Relaxed crystal structures

MgNiTe2 (P-3m1), relaxed in r2SCAN:
{"group": "P-3m1", "cell": {"a": 4.099, "c": 6.347}, "sites": [["Ni", "1a", 0, 0, 0], ["Mg", "1b", 0, 0, 0.5], ["Te", "2d", "1/3", "2/3", 0.226]]}
